Relaxed surfaces of CaIrO3 (Cmcm)

Miller indices refer to the conventional cell with roughly a = 3.1 Å, b = 9.9 Å, c = 7.3 Å. A slab's termination, or an adsorbate's site, needn't be the most stable one. Unless it was free, the lattice is the bulk crystal's, which may come from another functional.

A (130) slab with Cl added as an adsorbate (Ca16ClIr16O48, net moment 0.2 μB), relaxed in RPBE with the first 44 atoms held:
81
Lattice="6.9589 0 0 0 14.8173 0 0 0 23.1294" pbc="T T F"
O 4.3 1.852 6.245
O 4.3 9.261 6.245
Ca 1.905 1.852 6.359
Ca 1.905 9.261 6.359
O 6.705 0.311 6.479
O 6.705 3.394 6.479
O 6.705 7.719 6.479
O 6.705 10.802 6.479
Ir 4.846 0.054 6.894
Ir 4.846 3.65 6.894
Ir 4.846 7.463 6.894
Ir 4.846 11.059 6.894
O 2.757 3.991 7.115
O 2.757 7.122 7.115
O 2.757 11.399 7.115
O 2.757 14.531 7.115
Ca 0.83 5.556 7.152
Ca 0.83 12.965 7.152
O 5.371 5.556 7.383
O 5.371 12.965 7.383
O 1.915 1.852 8.625
Ca 6.549 1.852 8.629
O 1.915 9.261 8.625
Ca 6.549 9.261 8.629
O 4.455 0.338 8.858
O 4.455 3.367 8.858
O 4.455 7.746 8.858
O 4.455 10.775 8.858
Ir 2.47 3.717 9.146
Ir 2.47 7.396 9.146
Ir 2.47 11.126 9.146
Ir 2.47 14.804 9.146
O 0.463 4.054 9.448
O 0.463 7.059 9.448
O 0.463 11.462 9.448
O 0.463 14.468 9.448
O 3.049 5.556 9.66
Ca 5.481 5.556 9.659
O 3.049 12.965 9.66
Ca 5.481 12.965 9.659
Ca 4.154 1.852 10.972
O 6.593 1.852 10.97
Ca 4.154 9.261 10.972
O 6.593 9.261 10.97
O 2.197 0.386 11.152
O 2.228 3.355 11.17
O 2.227 7.759 11.182
O 2.235 10.763 11.18
Ir 0.205 0.01 11.48
Ir 0.232 3.689 11.486
Ir 0.225 7.424 11.487
Ir 0.235 11.099 11.483
O 5.203 4.048 11.775
O 5.201 7.073 11.78
O 5.211 11.436 11.766
O 5.127 14.458 11.756
Ca 3.099 5.546 12.015
O 0.778 5.558 12.024
O 0.77 12.969 12.011
Ca 3.137 13.048 12.009
O 4.35 1.863 13.28
O 4.304 9.276 13.26
O 6.926 0.336 13.494
O 6.92 3.412 13.509
O 6.907 7.703 13.512
Ca 1.884 9.271 13.523
O 6.923 10.818 13.5
Ca 1.936 1.819 13.591
Ir 4.859 3.768 13.736
Ir 4.827 7.361 13.742
Ir 4.839 11.189 13.723
Ir 4.912 0.008 13.812
O 2.91 14.466 13.909
O 2.958 4.04 14.066
O 2.96 7.124 14.15
O 2.994 11.396 14.196
Ca 0.824 5.547 14.288
Ca 0.907 13.038 14.299
O 5.406 12.968 14.304
O 5.359 5.569 14.39
Cl 4.949 0.626 16.087
